Relaxed point defects in ScPdGa4 (Cmcm)

Each is one defect in a periodic cell, named by the atoms that it adds and removes. Nearby atoms may have rearranged, and its site needn't be the most stable one. Unless it was free, the lattice is the bulk crystal's, which may come from another functional.

One interstitial H atom (Ga16HPd4Sc4), relaxed in r2SCAN with the lattice free:
25
Lattice="2.3894 -7.455 0.0042 6.1509 7.18 -0.0017 -10.4195 -7.0461 6.5808" pbc="T T T"
Ga 2.251 -4.818 0.249
Ga 4.208 2.415 0.244
H 5.76 -0.516 1.28
Ga 2.324 0.74 1.482
Pd 0.166 -4.251 1.603
Sc 2.325 -2.005 1.602
Sc -1.78 -1.923 1.593
Pd 2.073 3.216 1.558
Ga 0.338 -6.621 2.278
Ga -2.01 -4.761 2.908
Ga 2.321 -4.825 2.931
Ga 0.302 -0.051 3.003
Ga -2.278 -7.28 3.54
Ga -4.146 -2.394 3.518
Ga 0.212 -2.61 3.555
Ga -2.309 -0.646 4.587
Sc -4.207 -5.28 4.816
Pd -1.994 -3.109 4.805
Pd -3.887 -10.459 4.924
Sc 0.008 -5.368 4.958
Ga -4.156 -8.004 5.225
Ga -6.479 -7.103 6.084
Ga -6.04 -9.695 6.23
Ga -4.072 -2.509 6.2
Ga -1.829 -7.298 6.523
